Relaxed structures from a DFT study of the reaction O-H* + HfCl4 → O-HfCl3* + HCl (first ligand exchange) on amorphous Al2O3 with 7.2 OH per nm²

They can include metastable forms and reference structures, such as a clean host or a free molecule. Learned potentials proposed many of the starting structures, and made any amorphous part.

A slab (Al36H14O61), relaxed in r2SCAN+rVV10 with the first 52 atoms held:
111
Lattice="10.3634 0 0 -0.0736 10.699 0 0 0 27.5" pbc="T T F"
H 0.559 4.656 6
H 9.607 0.713 6.199
H 5.632 10.403 6.731
O 0.467 5.129 6.829
O 9.748 10.666 6.761
H 9.216 6.821 7.071
O 5.081 10.394 7.52
H 5.85 3.325 7.611
H 1.074 0.032 7.696
O 8.667 6.339 7.703
O 9.895 2.857 7.856
O 7.309 9.059 7.923
O 7.394 1.112 8.008
O 5.21 2.731 8.013
O 2.407 3.369 8.13
Al 9.449 4.684 8.081
Al 1.776 5.05 8.104
O 2.843 6.349 8.106
Al 8.641 10.293 8.097
O 1.708 0.529 8.281
Al 1.059 2.227 8.485
Al 5.694 1.061 8.626
O 7.882 4.029 8.639
O 9.609 8.793 8.656
Al 8.473 2.212 8.85
Al 5.698 9.097 8.78
Al 8.071 7.672 8.858
O 3.776 9.044 9.201
Al 3.864 3.176 9.336
O 0.419 4.942 9.326
O 9.387 0.712 9.424
Al 3.141 7.388 9.432
O 4.031 1.361 9.509
O 6.329 7.542 9.528
Al 2.936 10.63 9.5
O 5.972 10.427 9.972
Al 6.879 4.149 10.114
O 0.801 2.328 10.245
O 5.134 4.168 10.174
Al 10.305 8.272 10.16
O 1.593 7.613 10.329
O 9.011 7.104 10.36
O 7.605 2.534 10.503
O 2.728 4.054 10.619
Al 0.226 0.58 10.739
O 4.096 6.629 10.674
Al 0.954 4.024 10.781
O 1.936 10.629 10.955
O 7.274 5.504 11.122
Al 5.875 6.843 11.183
O 9.971 9.604 11.252
Al 4.009 4.947 11.604
Al 5.887 10.123 11.642
Al 8.892 5.933 11.7
O 10.055 4.546 11.953
Al 8.015 1.818 12.088
Al 1.988 7.267 12.083
O 9.745 1.329 12.21
O 6.37 8.449 12.192
O 4.388 10.534 12.502
O 6.891 0.553 12.576
O 2.476 5.649 12.569
O 5.235 5.971 12.621
O 0.266 7.422 12.663
Al 2.551 10.396 12.688
O 4.513 3.569 12.771
Al 10.093 9.123 12.897
O 2.733 8.533 13.064
O 7.632 3.125 13.179
O 2.307 1.427 13.324
O 8.612 5.926 13.51
O 0.877 10.225 13.533
Al 0.396 1.205 13.711
Al 3.492 2.587 13.832
Al 6.012 3.333 13.783
Al 9.672 4.359 13.808
Al 7.061 8.505 13.872
Al 5.341 0.232 14.047
O 8.813 8.618 13.961
O 0.302 2.914 14.342
Al 2.266 5.353 14.312
Al 5.128 6.14 14.325
O 5.07 1.911 14.498
O 0.546 5.51 14.533
Al 9.957 7.037 14.459
H 1.247 3.25 14.658
O 2.621 3.737 14.799
O 6.489 7.144 14.806
O 6.618 9.99 14.787
O 9.396 0.921 14.921
O 6.046 4.714 14.918
O 3.492 6.566 14.88
Al 2.845 8.333 14.934
O 3.883 9.986 14.91
Al 7.641 5.626 15.094
O 0.981 8.042 15.174
O 8.655 4.135 15.342
Al 8.043 10.651 15.653
Al 9.169 2.51 15.863
O 8.854 6.738 15.941
H 3.89 10.053 15.882
H 0.839 8.355 16.076
H 8.57 7.583 16.347
O 7.609 1.558 16.363
O 3.001 8.61 16.693
O 8.486 9.415 16.79
H 7.006 1.769 17.075
O 10.119 2.463 17.29
H 3.06 7.865 17.288
H 0.32 3.194 17.535
H 8.977 9.666 17.574

A slab (Al36Cl4H14HfO61), relaxed in r2SCAN+rVV10 with the first 52 atoms held:
116
Lattice="10.3634 0 0 -0.0736 10.699 0 0 0 27.5" pbc="T T F"
H 0.559 4.656 6
H 9.607 0.713 6.199
H 5.632 10.403 6.731
O 0.467 5.129 6.829
O 9.748 10.666 6.761
H 9.216 6.821 7.071
O 5.081 10.394 7.52
H 5.85 3.325 7.611
H 1.074 0.032 7.696
O 8.667 6.339 7.703
O 9.895 2.857 7.856
O 7.309 9.059 7.923
O 7.394 1.112 8.008
O 5.21 2.731 8.013
O 2.407 3.369 8.13
Al 9.449 4.684 8.081
Al 1.776 5.05 8.104
O 2.843 6.349 8.106
Al 8.641 10.293 8.097
O 1.708 0.529 8.281
Al 1.059 2.227 8.485
Al 5.694 1.061 8.626
O 7.882 4.029 8.639
O 9.609 8.793 8.656
Al 8.473 2.212 8.85
Al 5.698 9.097 8.78
Al 8.071 7.672 8.858
O 3.776 9.044 9.201
Al 3.864 3.176 9.336
O 0.419 4.942 9.326
O 9.387 0.712 9.424
Al 3.141 7.388 9.432
O 4.031 1.361 9.509
O 6.329 7.542 9.528
Al 2.936 10.63 9.5
O 5.972 10.427 9.972
Al 6.879 4.149 10.114
O 0.801 2.328 10.245
O 5.134 4.168 10.174
Al 10.305 8.272 10.16
O 1.593 7.613 10.329
O 9.011 7.104 10.36
O 7.605 2.534 10.503
O 2.728 4.054 10.619
Al 0.226 0.58 10.739
O 4.096 6.629 10.674
Al 0.954 4.024 10.781
O 1.936 10.629 10.955
O 7.274 5.504 11.122
Al 5.875 6.843 11.183
O 9.971 9.604 11.252
Al 4.009 4.947 11.604
Al 5.895 10.135 11.646
Al 8.886 5.938 11.712
O 10.026 4.529 11.921
Al 8.046 1.821 12.09
Al 2.009 7.245 12.076
O 9.746 1.292 12.218
O 6.373 8.457 12.2
O 4.392 10.546 12.507
O 6.882 0.595 12.564
O 2.493 5.633 12.604
O 5.238 5.97 12.607
O 0.271 7.406 12.619
O 4.553 3.548 12.74
Al 2.555 10.371 12.681
Al 10.108 9.115 12.893
O 2.748 8.521 13.049
O 2.302 1.417 13.312
O 7.747 3.097 13.291
O 8.582 5.894 13.529
O 0.899 10.208 13.525
Al 0.399 1.19 13.729
Al 3.548 2.52 13.736
Al 6.054 3.314 13.766
Al 9.615 4.311 13.773
Al 7.081 8.483 13.877
O 8.833 8.565 13.941
Al 5.36 0.206 14.061
Al 5.152 6.139 14.309
O 0.115 2.848 14.358
Al 2.243 5.402 14.379
O 0.516 5.452 14.439
Al 9.959 6.989 14.358
O 5.095 1.899 14.477
O 2.628 3.686 14.728
O 6.502 7.141 14.832
O 6.659 9.987 14.765
H 1.717 3.318 14.89
O 6.039 4.687 14.855
O 3.527 6.564 14.859
Al 2.855 8.323 14.933
O 3.919 9.97 14.911
O 9.501 0.756 15.038
O 1.006 7.954 15.121
Al 7.547 5.643 15.31
O 8.742 4.242 15.532
Al 9.212 2.456 15.697
Al 8.062 10.577 15.721
O 9 6.723 15.945
H 3.909 10.003 15.889
H 0.877 8.111 16.07
O 7.669 1.56 16.313
H 8.734 7.589 16.369
O 2.991 8.634 16.667
O 8.377 9.256 16.776
H 7.004 1.893 16.92
O 10.033 2.958 17.195
Cl 1.713 5.27 17.188
H 2.869 7.948 17.325
Hf 9.654 5.106 17.53
Cl 7.086 5.409 17.613
H 8.815 9.233 17.631
H 10.251 2.466 17.99
Cl 9.964 7.266 18.655
Cl 9.483 4.205 19.717

A slab (Al36Cl4H14HfO61), relaxed in r2SCAN+rVV10 with the first 52 atoms held:
116
Lattice="10.3634 0 0 -0.0736 10.699 0 0 0 27.5" pbc="T T F"
H 0.559 4.656 6
H 9.607 0.713 6.199
H 5.632 10.403 6.731
O 0.467 5.129 6.829
O 9.748 10.666 6.761
H 9.216 6.821 7.071
O 5.081 10.394 7.52
H 5.85 3.325 7.611
H 1.074 0.032 7.696
O 8.667 6.339 7.703
O 9.895 2.857 7.856
O 7.309 9.059 7.923
O 7.394 1.112 8.008
O 5.21 2.731 8.013
O 2.407 3.369 8.13
Al 9.449 4.684 8.081
Al 1.776 5.05 8.104
O 2.843 6.349 8.106
Al 8.641 10.293 8.097
O 1.708 0.529 8.281
Al 1.059 2.227 8.485
Al 5.694 1.061 8.626
O 7.882 4.029 8.639
O 9.609 8.793 8.656
Al 8.473 2.212 8.85
Al 5.698 9.097 8.78
Al 8.071 7.672 8.858
O 3.776 9.044 9.201
Al 3.864 3.176 9.336
O 0.419 4.942 9.326
O 9.387 0.712 9.424
Al 3.141 7.388 9.432
O 4.031 1.361 9.509
O 6.329 7.542 9.528
Al 2.936 10.63 9.5
O 5.972 10.427 9.972
Al 6.879 4.149 10.114
O 0.801 2.328 10.245
O 5.134 4.168 10.174
Al 10.305 8.272 10.16
O 1.593 7.613 10.329
O 9.011 7.104 10.36
O 7.605 2.534 10.503
O 2.728 4.054 10.619
Al 0.226 0.58 10.739
O 4.096 6.629 10.674
Al 0.954 4.024 10.781
O 1.936 10.629 10.955
O 7.274 5.504 11.122
Al 5.875 6.843 11.183
O 9.971 9.604 11.252
Al 4.009 4.947 11.604
Al 5.892 10.119 11.638
Al 8.886 5.948 11.689
O 10.027 4.549 11.918
Al 8.026 1.81 12.085
Al 2.008 7.242 12.089
O 9.748 1.304 12.229
O 6.388 8.461 12.208
O 4.402 10.556 12.488
O 6.894 0.553 12.575
O 2.479 5.616 12.612
O 5.249 5.968 12.606
O 0.283 7.409 12.654
Al 2.579 10.395 12.673
O 4.461 3.603 12.839
Al 10.126 9.112 12.892
O 2.76 8.527 13.038
O 7.645 3.127 13.174
O 2.314 1.458 13.283
O 8.599 5.944 13.493
O 0.916 10.209 13.523
Al 0.444 1.176 13.722
Al 9.61 4.372 13.743
Al 6.014 3.358 13.779
Al 3.497 2.563 13.903
Al 7.103 8.546 13.891
Al 5.402 0.236 14.029
O 8.854 8.615 13.963
O 0.256 2.923 14.231
Al 5.154 6.165 14.307
Al 2.266 5.362 14.39
O 5.11 1.91 14.482
O 0.527 5.467 14.487
Al 9.986 7.028 14.453
H 1.128 3.26 14.596
O 3.527 6.562 14.849
O 6.506 7.178 14.801
O 6.707 10.052 14.813
O 6.07 4.745 14.89
Al 2.899 8.327 14.918
O 4.01 9.917 14.873
O 9.466 0.941 14.987
O 2.617 3.704 14.985
Al 7.642 5.666 15.091
O 1.031 8.001 15.154
O 8.634 4.152 15.318
Al 8.102 10.683 15.74
Al 9.221 2.56 15.799
H 4.002 9.998 15.847
O 8.881 6.735 15.935
H 0.939 8.238 16.089
Cl 2.017 0.945 16.384
H 8.621 7.582 16.356
O 7.793 1.608 16.534
O 3.067 8.589 16.662
O 8.549 9.401 16.811
H 7.006 1.931 16.989
O 0.099 3.104 16.995
Hf 2.295 3.158 17.285
H 10.182 3.986 17.283
H 3.069 7.838 17.257
Cl 1.882 5.537 17.444
Cl 4.682 3.156 17.452
H 8.984 9.588 17.644
Cl 1.974 2.656 19.54

A slab (Al36Cl4H14HfO61), relaxed in r2SCAN+rVV10 with the first 52 atoms held:
116
Lattice="10.3634 0 0 -0.0736 10.699 0 0 0 27.5" pbc="T T F"
H 0.559 4.656 6
H 9.607 0.713 6.198
H 5.632 10.403 6.731
O 0.467 5.129 6.828
O 9.748 10.666 6.761
H 9.216 6.821 7.071
O 5.081 10.394 7.52
H 5.85 3.325 7.611
H 1.074 0.032 7.696
O 8.667 6.339 7.703
O 9.895 2.857 7.856
O 7.309 9.059 7.923
O 7.394 1.112 8.008
O 5.21 2.731 8.013
O 2.407 3.369 8.13
Al 9.449 4.684 8.081
Al 1.776 5.05 8.104
O 2.843 6.349 8.106
Al 8.641 10.293 8.097
O 1.708 0.529 8.281
Al 1.059 2.227 8.485
Al 5.694 1.061 8.626
O 7.882 4.029 8.639
O 9.609 8.793 8.656
Al 8.473 2.212 8.85
Al 5.698 9.097 8.78
Al 8.071 7.672 8.858
O 3.776 9.044 9.201
Al 3.864 3.176 9.336
O 0.419 4.942 9.326
O 9.387 0.712 9.424
Al 3.141 7.388 9.432
O 4.031 1.361 9.509
O 6.329 7.542 9.528
Al 2.936 10.63 9.5
O 5.972 10.427 9.972
Al 6.879 4.149 10.114
O 0.801 2.328 10.245
O 5.134 4.168 10.174
Al 10.305 8.272 10.16
O 1.593 7.613 10.329
O 9.011 7.104 10.36
O 7.605 2.534 10.503
O 2.728 4.054 10.619
Al 0.226 0.58 10.739
O 4.096 6.629 10.674
Al 0.954 4.024 10.782
O 1.936 10.629 10.955
O 7.274 5.504 11.122
Al 5.875 6.843 11.183
O 9.971 9.604 11.252
Al 4.009 4.947 11.604
Al 5.895 10.135 11.646
Al 8.887 5.938 11.712
O 10.026 4.529 11.921
Al 8.046 1.821 12.09
Al 2.009 7.245 12.076
O 9.746 1.292 12.218
O 6.375 8.457 12.2
O 4.392 10.546 12.507
O 6.883 0.594 12.564
O 2.492 5.633 12.604
O 5.238 5.97 12.608
O 0.271 7.406 12.619
O 4.553 3.548 12.739
Al 2.554 10.372 12.681
Al 10.108 9.116 12.893
O 2.748 8.521 13.049
O 2.302 1.418 13.311
O 7.747 3.097 13.29
O 8.582 5.895 13.529
O 0.899 10.208 13.526
Al 0.397 1.191 13.729
Al 3.547 2.52 13.735
Al 6.054 3.314 13.766
Al 9.613 4.311 13.774
Al 7.081 8.482 13.877
O 8.832 8.566 13.942
Al 5.358 0.205 14.062
Al 5.152 6.139 14.309
O 0.115 2.848 14.358
Al 2.242 5.402 14.379
O 0.515 5.452 14.438
Al 9.959 6.989 14.358
O 5.095 1.899 14.476
O 2.628 3.686 14.726
O 6.501 7.141 14.832
O 6.657 9.986 14.764
H 1.718 3.317 14.889
O 6.039 4.687 14.855
O 3.527 6.563 14.859
Al 2.854 8.322 14.932
O 3.913 9.974 14.91
O 9.499 0.756 15.036
O 1.006 7.953 15.122
Al 7.546 5.642 15.31
O 8.741 4.242 15.53
Al 9.21 2.457 15.696
Al 8.059 10.578 15.721
O 8.999 6.722 15.945
H 3.9 10.006 15.888
H 0.881 8.105 16.073
O 7.665 1.562 16.31
H 8.733 7.586 16.372
O 2.994 8.634 16.666
O 8.372 9.261 16.78
H 7.005 1.894 16.923
O 10.028 2.958 17.196
Cl 1.714 5.267 17.187
H 2.887 7.945 17.324
Hf 9.655 5.106 17.531
Cl 7.086 5.404 17.614
H 8.815 9.241 17.632
H 10.241 2.466 17.993
Cl 9.965 7.267 18.653
Cl 9.489 4.206 19.719

A slab (Al36H14O61), relaxed in r2SCAN+rVV10 with the first 52 atoms held:
111
Lattice="10.3634 0 0 -0.0736 10.699 0 0 0 27.5" pbc="T T F"
H 0.559 4.656 6
H 9.607 0.713 6.198
H 5.632 10.403 6.731
O 0.467 5.129 6.828
O 9.748 10.666 6.761
H 9.216 6.821 7.071
O 5.081 10.394 7.52
H 5.85 3.325 7.611
H 1.074 0.032 7.696
O 8.667 6.339 7.703
O 9.895 2.857 7.856
O 7.309 9.059 7.923
O 7.394 1.112 8.008
O 5.21 2.731 8.013
O 2.407 3.369 8.13
Al 9.449 4.684 8.081
Al 1.776 5.05 8.104
O 2.843 6.349 8.106
Al 8.641 10.293 8.097
O 1.708 0.529 8.281
Al 1.059 2.227 8.485
Al 5.694 1.061 8.626
O 7.882 4.029 8.639
O 9.609 8.793 8.656
Al 8.473 2.212 8.85
Al 5.698 9.097 8.78
Al 8.071 7.672 8.858
O 3.776 9.044 9.201
Al 3.864 3.176 9.336
O 0.419 4.942 9.326
O 9.387 0.712 9.424
Al 3.141 7.388 9.432
O 4.031 1.361 9.509
O 6.329 7.542 9.528
Al 2.936 10.63 9.5
O 5.972 10.427 9.972
Al 6.879 4.149 10.114
O 0.801 2.328 10.245
O 5.134 4.168 10.174
Al 10.305 8.272 10.16
O 1.593 7.613 10.329
O 9.011 7.104 10.36
O 7.605 2.534 10.503
O 2.728 4.054 10.619
Al 0.226 0.58 10.739
O 4.096 6.629 10.674
Al 0.954 4.024 10.782
O 1.936 10.629 10.955
O 7.274 5.504 11.122
Al 5.875 6.843 11.183
O 9.971 9.604 11.252
Al 4.009 4.947 11.604
Al 5.878 10.121 11.641
Al 8.894 5.928 11.705
O 10.069 4.555 11.958
Al 8.005 1.816 12.093
Al 1.991 7.278 12.08
O 9.727 1.316 12.2
O 6.367 8.452 12.194
O 4.38 10.545 12.5
O 6.871 0.553 12.584
O 2.478 5.652 12.567
O 5.235 5.975 12.619
O 0.283 7.436 12.672
Al 2.546 10.4 12.686
O 4.49 3.604 12.811
Al 10.099 9.14 12.902
O 2.748 8.531 13.068
O 7.602 3.119 13.176
O 2.298 1.443 13.296
O 8.628 5.93 13.514
O 0.889 10.241 13.526
Al 0.371 1.227 13.715
Al 3.503 2.55 13.797
Al 6.011 3.341 13.812
Al 9.705 4.349 13.833
Al 7.071 8.514 13.872
Al 5.357 0.233 14.04
O 8.82 8.613 13.955
Al 2.26 5.394 14.298
Al 5.145 6.152 14.322
O 0.225 2.891 14.363
O 5.055 1.912 14.497
Al 9.956 7.051 14.458
O 0.561 5.526 14.555
H 1.609 3.336 14.823
O 2.575 3.712 14.802
O 6.5 7.151 14.803
O 6.616 9.988 14.793
O 9.409 0.846 14.93
O 6.038 4.725 14.933
O 3.5 6.551 14.884
Al 2.853 8.346 14.935
O 3.88 10.002 14.907
Al 7.656 5.631 15.1
O 0.993 8.053 15.178
O 8.651 4.157 15.353
Al 8.027 10.663 15.684
Al 9.242 2.51 15.78
O 8.861 6.76 15.945
H 3.898 10.071 15.878
H 0.855 8.348 16.087
O 7.605 1.602 16.298
H 8.565 7.604 16.347
O 3.035 8.599 16.691
O 8.419 9.419 16.833
H 7.066 1.845 17.051
O 10.137 2.436 17.254
H 3.086 7.854 17.287
H 0.155 3.233 17.62
H 8.964 9.656 17.586

A slab (Al36Cl3H13HfO61), relaxed in r2SCAN+rVV10 with the first 52 atoms held:
114
Lattice="10.3634 0 0 -0.0736 10.699 0 0 0 27.5" pbc="T T F"
H 0.559 4.656 6
H 9.607 0.713 6.199
H 5.632 10.403 6.731
O 0.467 5.129 6.829
O 9.748 10.666 6.761
H 9.216 6.821 7.071
O 5.081 10.394 7.52
H 5.85 3.325 7.611
H 1.074 0.032 7.696
O 8.667 6.339 7.703
O 9.895 2.857 7.856
O 7.309 9.059 7.923
O 7.394 1.112 8.008
O 5.21 2.731 8.013
O 2.407 3.369 8.13
Al 9.449 4.684 8.081
Al 1.776 5.05 8.104
O 2.843 6.349 8.106
Al 8.641 10.293 8.097
O 1.708 0.529 8.281
Al 1.059 2.227 8.485
Al 5.694 1.061 8.626
O 7.882 4.029 8.639
O 9.609 8.793 8.656
Al 8.473 2.212 8.85
Al 5.698 9.097 8.78
Al 8.071 7.672 8.858
O 3.776 9.044 9.201
Al 3.864 3.176 9.336
O 0.419 4.942 9.326
O 9.387 0.712 9.424
Al 3.141 7.388 9.432
O 4.031 1.361 9.509
O 6.329 7.542 9.528
Al 2.936 10.63 9.5
O 5.972 10.427 9.972
Al 6.879 4.149 10.114
O 0.801 2.328 10.245
O 5.134 4.168 10.174
Al 10.305 8.272 10.16
O 1.593 7.613 10.329
O 9.011 7.104 10.36
O 7.605 2.534 10.503
O 2.728 4.054 10.619
Al 0.226 0.58 10.739
O 4.096 6.629 10.674
Al 0.954 4.024 10.781
O 1.936 10.629 10.955
O 7.274 5.504 11.122
Al 5.875 6.843 11.183
O 9.971 9.604 11.252
Al 4.009 4.947 11.604
Al 8.885 5.928 11.698
Al 5.93 10.134 11.674
O 10.061 4.556 11.956
Al 8.071 1.797 12.064
Al 1.976 7.271 12.086
O 9.81 1.355 12.206
O 6.351 8.417 12.185
O 7.138 0.414 12.48
O 2.459 5.648 12.552
O 5.228 5.956 12.611
O 4.417 10.486 12.619
O 0.267 7.451 12.692
Al 2.535 10.387 12.68
O 4.517 3.559 12.763
Al 10.052 9.145 12.899
O 2.741 8.529 13.091
O 7.637 3.083 13.167
O 2.333 1.39 13.357
O 8.619 5.934 13.51
O 0.869 10.214 13.54
Al 0.403 1.206 13.726
Al 3.503 2.581 13.825
Al 6.023 3.284 13.766
Al 9.687 4.363 13.814
Al 7.031 8.501 13.855
O 8.786 8.646 13.985
Al 5.123 0.121 14.267
O 0.323 2.922 14.319
Al 2.263 5.323 14.286
Al 5.131 6.1 14.311
O 5.065 1.862 14.451
O 0.557 5.532 14.545
Al 9.952 7.049 14.475
H 1.25 3.239 14.666
O 2.643 3.73 14.793
O 3.483 6.538 14.845
O 6.471 7.129 14.796
O 6.527 9.967 14.786
O 9.394 0.926 14.916
O 6.052 4.682 14.895
Al 2.822 8.271 14.921
Al 7.637 5.617 15.086
O 0.977 8.076 15.242
O 3.749 9.946 15.239
O 8.653 4.13 15.325
Al 8.015 10.64 15.593
Al 9.103 2.496 15.877
O 8.84 6.737 15.936
H 0.679 8.602 15.998
O 7.561 1.526 16.316
H 8.554 7.584 16.342
O 8.509 9.391 16.703
O 3.114 8.206 16.767
H 6.803 1.732 16.875
O 10.07 2.485 17.285
H 2.94 7.426 17.295
Hf 3.625 10.136 17.298
Cl 4.525 1.672 17.429
H 0.191 3.252 17.581
H 8.684 9.63 17.615
Cl 1.445 10.534 18.012
Cl 5.139 9.257 18.858

A slab (Al36Cl3H13HfO61), relaxed in r2SCAN+rVV10 with the first 52 atoms held:
114
Lattice="10.3634 0 0 -0.0736 10.699 0 0 0 27.5" pbc="T T F"
H 0.559 4.656 6
H 9.607 0.713 6.199
H 5.632 10.403 6.731
O 0.467 5.129 6.829
O 9.748 10.666 6.761
H 9.216 6.821 7.071
O 5.081 10.394 7.52
H 5.85 3.325 7.611
H 1.074 0.032 7.696
O 8.667 6.339 7.703
O 9.895 2.857 7.856
O 7.309 9.059 7.923
O 7.394 1.112 8.008
O 5.21 2.731 8.013
O 2.407 3.369 8.13
Al 9.449 4.684 8.081
Al 1.776 5.05 8.104
O 2.843 6.349 8.106
Al 8.641 10.293 8.097
O 1.708 0.529 8.281
Al 1.059 2.227 8.485
Al 5.694 1.061 8.626
O 7.882 4.029 8.639
O 9.609 8.793 8.656
Al 8.473 2.212 8.85
Al 5.698 9.097 8.78
Al 8.071 7.672 8.858
O 3.776 9.044 9.201
Al 3.864 3.176 9.336
O 0.419 4.942 9.326
O 9.387 0.712 9.424
Al 3.141 7.388 9.432
O 4.031 1.361 9.509
O 6.329 7.542 9.528
Al 2.936 10.63 9.5
O 5.972 10.427 9.972
Al 6.879 4.149 10.114
O 0.801 2.328 10.245
O 5.134 4.168 10.174
Al 10.305 8.272 10.16
O 1.593 7.613 10.329
O 9.011 7.104 10.36
O 7.605 2.534 10.503
O 2.728 4.054 10.619
Al 0.226 0.58 10.739
O 4.096 6.629 10.674
Al 0.954 4.024 10.781
O 1.936 10.629 10.955
O 7.274 5.504 11.122
Al 5.875 6.843 11.183
O 9.971 9.604 11.252
Al 4.009 4.947 11.604
Al 8.886 5.927 11.698
Al 5.931 10.131 11.671
O 10.06 4.556 11.953
Al 8.067 1.8 12.064
Al 1.976 7.269 12.086
O 9.805 1.35 12.208
O 6.358 8.419 12.188
O 7.115 0.43 12.49
O 2.464 5.649 12.556
O 5.228 5.96 12.613
O 4.417 10.483 12.61
O 0.266 7.451 12.689
Al 2.537 10.387 12.678
O 4.523 3.557 12.755
Al 10.056 9.145 12.899
O 2.74 8.53 13.091
O 7.642 3.091 13.162
O 2.341 1.388 13.358
O 8.617 5.933 13.51
O 0.873 10.215 13.538
Al 0.408 1.208 13.723
Al 3.509 2.584 13.822
Al 6.028 3.291 13.76
Al 9.687 4.361 13.815
Al 7.036 8.499 13.862
O 8.79 8.651 13.989
Al 5.147 0.131 14.242
O 0.329 2.923 14.307
Al 2.263 5.323 14.292
Al 5.131 6.104 14.315
O 5.075 1.866 14.446
O 0.557 5.532 14.535
Al 9.951 7.044 14.471
H 1.246 3.24 14.673
O 2.655 3.732 14.788
O 3.482 6.546 14.849
O 6.471 7.131 14.802
O 6.537 9.973 14.788
O 9.415 0.922 14.933
O 6.054 4.684 14.895
Al 2.817 8.273 14.92
Al 7.641 5.612 15.091
O 0.973 8.077 15.238
O 3.771 9.947 15.231
O 8.654 4.122 15.326
Al 8.026 10.639 15.599
Al 9.13 2.502 15.894
O 8.843 6.736 15.931
H 0.669 8.589 16
O 7.58 1.523 16.337
H 8.557 7.585 16.332
O 8.538 9.391 16.705
O 3.083 8.229 16.774
H 6.804 1.744 16.864
O 10.145 2.669 17.252
H 2.799 7.481 17.304
Hf 3.682 10.144 17.269
Cl 4.47 1.711 17.411
H 8.409 9.528 17.645
H 0.219 1.941 17.69
Cl 1.524 10.499 18.149
Cl 5.377 9.284 18.642

A slab (Al36Cl3H13HfO61), relaxed in r2SCAN+rVV10 with the first 52 atoms held:
114
Lattice="10.3634 0 0 -0.0736 10.699 0 0 0 27.5" pbc="T T F"
H 0.559 4.656 6
H 9.607 0.713 6.199
H 5.632 10.403 6.731
O 0.467 5.129 6.829
O 9.748 10.666 6.761
H 9.216 6.821 7.071
O 5.081 10.394 7.52
H 5.85 3.325 7.611
H 1.074 0.032 7.696
O 8.667 6.339 7.703
O 9.895 2.857 7.856
O 7.309 9.059 7.923
O 7.394 1.112 8.008
O 5.21 2.731 8.013
O 2.407 3.369 8.13
Al 9.449 4.684 8.081
Al 1.776 5.05 8.104
O 2.843 6.349 8.106
Al 8.641 10.293 8.097
O 1.708 0.529 8.281
Al 1.059 2.227 8.485
Al 5.694 1.061 8.626
O 7.882 4.029 8.639
O 9.609 8.793 8.656
Al 8.473 2.212 8.85
Al 5.698 9.097 8.78
Al 8.071 7.672 8.858
O 3.776 9.044 9.201
Al 3.864 3.176 9.336
O 0.419 4.942 9.326
O 9.387 0.712 9.424
Al 3.141 7.388 9.432
O 4.031 1.361 9.509
O 6.329 7.542 9.528
Al 2.936 10.63 9.5
O 5.972 10.427 9.972
Al 6.879 4.149 10.114
O 0.801 2.328 10.245
O 5.134 4.168 10.174
Al 10.305 8.272 10.16
O 1.593 7.613 10.329
O 9.011 7.104 10.36
O 7.605 2.534 10.503
O 2.728 4.054 10.619
Al 0.226 0.58 10.739
O 4.096 6.629 10.674
Al 0.954 4.024 10.781
O 1.936 10.629 10.955
O 7.274 5.504 11.122
Al 5.875 6.843 11.183
O 9.971 9.604 11.252
Al 4.009 4.947 11.604
Al 5.934 10.125 11.647
Al 8.886 5.934 11.702
O 10.076 4.579 11.963
Al 8.042 1.813 12.085
Al 1.959 7.273 12.091
O 9.78 1.357 12.195
O 6.397 8.425 12.168
O 4.435 10.506 12.519
O 7.002 0.484 12.579
O 2.476 5.668 12.593
O 5.224 5.981 12.628
O 0.237 7.476 12.716
Al 2.578 10.409 12.683
O 4.516 3.565 12.755
Al 10.088 9.184 12.914
O 7.586 3.115 13.138
O 2.724 8.535 13.051
O 2.354 1.449 13.278
O 8.646 5.979 13.514
O 0.904 10.265 13.51
Al 0.466 1.263 13.689
Al 3.508 2.603 13.838
Al 5.998 3.317 13.766
Al 9.755 4.395 13.828
Al 7.038 8.484 13.843
O 8.772 8.863 14.048
Al 5.301 0.189 14.107
O 0.41 2.973 14.275
Al 2.305 5.376 14.346
Al 5.119 6.142 14.332
O 5.068 1.886 14.489
Al 10.031 7.078 14.525
O 0.592 5.558 14.582
H 1.315 3.28 14.656
O 9.41 1.006 14.816
O 2.721 3.783 14.83
O 6.499 7.127 14.792
O 6.564 9.917 14.812
O 6.034 4.705 14.902
O 3.492 6.637 14.911
Al 2.758 8.363 14.903
O 3.768 9.987 14.909
Al 7.64 5.591 15.04
O 8.649 4.095 15.267
O 0.907 8.195 15.257
Al 8.197 10.498 15.386
H 3.443 10.438 15.717
Al 9.023 2.458 15.894
O 8.833 6.71 15.903
O 7.598 1.313 16.282
H 8.54 7.449 16.447
Cl 1.75 0.518 16.628
O 9.039 9.51 16.686
O 2.863 8.52 16.807
H 6.999 1.401 17.025
H 3.092 7.681 17.223
Hf 0.818 8.973 17.197
O 9.772 2.541 17.414
H 8.844 9.859 17.575
H 0.064 3.19 17.664
Cl 0.801 6.769 18.139
Cl 0.08 9.842 19.314
